Relaxed structures: CuSnSb2

Biaxial strain was applied to CuSnSb2 in the (001) plane. Positive strain is tensile. The atoms and the rest of the lattice relaxed, so that the only stress is the imposed one.

CuSnSb2 (I-42d), -1.5% biaxial strain in the (001) plane, relaxed in r2SCAN (VASP):
{"group": "I-42d", "cell": {"a": 6.101, "c": 12.601}, "sites": [["Cu", "4a", 0, 0, 0], ["Sb", "8d", 0.2034, 0.75, 0.125], ["Sn", "4b", 0, 0, 0.5]]}

CuSnSb2 (I-42d), -1.5% biaxial strain in the (001) plane, relaxed in PBEsol (VASP):
{"group": "I-42d", "cell": {"a": 6.057, "c": 12.574}, "sites": [["Cu", "4a", 0, 0, 0], ["Sb", "8d", 0.201, 0.75, 0.125], ["Sn", "4b", 0, 0, 0.5]]}

CuSnSb2 (I-42d), -0.75% biaxial strain in the (001) plane, relaxed in r2SCAN (VASP):
{"group": "I-42d", "cell": {"a": 6.147, "c": 12.459}, "sites": [["Cu", "4a", 0, 0, 0], ["Sb", "8d", 0.2041, 0.75, 0.125], ["Sn", "4b", 0, 0, 0.5]]}

CuSnSb2 (I-42d), -0.75% biaxial strain in the (001) plane, relaxed in PBEsol (VASP):
{"group": "I-42d", "cell": {"a": 6.103, "c": 12.425}, "sites": [["Cu", "4a", 0, 0, 0], ["Sb", "8d", 0.2018, 0.75, 0.125], ["Sn", "4b", 0, 0, 0.5]]}

CuSnSb2 (I-42d), +0.75% biaxial strain in the (001) plane, relaxed in r2SCAN (VASP):
{"group": "I-42d", "cell": {"a": 6.24, "c": 12.185}, "sites": [["Cu", "4a", 0, 0, 0], ["Sb", "8d", 0.2056, 0.75, 0.125], ["Sn", "4b", 0, 0, 0.5]]}

CuSnSb2 (I-42d), +0.75% biaxial strain in the (001) plane, relaxed in PBEsol (VASP):
{"group": "I-42d", "cell": {"a": 6.195, "c": 12.135}, "sites": [["Cu", "4a", 0, 0, 0], ["Sb", "8d", 0.2032, 0.75, 0.125], ["Sn", "4b", 0, 0, 0.5]]}

CuSnSb2 (I-42d), +1.5% biaxial strain in the (001) plane, relaxed in r2SCAN (VASP):
{"group": "I-42d", "cell": {"a": 6.287, "c": 12.061}, "sites": [["Cu", "4a", 0, 0, 0], ["Sb", "8d", 0.2063, 0.75, 0.125], ["Sn", "4b", 0, 0, 0.5]]}

CuSnSb2 (I-42d), +1.5% biaxial strain in the (001) plane, relaxed in PBEsol (VASP):
{"group": "I-42d", "cell": {"a": 6.241, "c": 12.002}, "sites": [["Cu", "4a", 0, 0, 0], ["Sb", "8d", 0.2039, 0.75, 0.125], ["Sn", "4b", 0, 0, 0.5]]}

CuSnSb2 (I-42d), +1.5% biaxial strain in the (001) plane, other dimensions held, relaxed in r2SCAN (VASP):
{"group": "I-42d", "cell": {"a": 6.287, "c": 12.319}, "sites": [["Cu", "4a", 0, 0, 0], ["Sb", "8d", 0.2061, 0.75, 0.125], ["Sn", "4b", 0, 0, 0.5]]}

CuSnSb2 (I-42d), +1.5% biaxial strain in the (001) plane, other dimensions held, relaxed in PBEsol (VASP):
{"group": "I-42d", "cell": {"a": 6.241, "c": 12.278}, "sites": [["Cu", "4a", 0, 0, 0], ["Sb", "8d", 0.2035, 0.75, 0.125], ["Sn", "4b", 0, 0, 0.5]]}
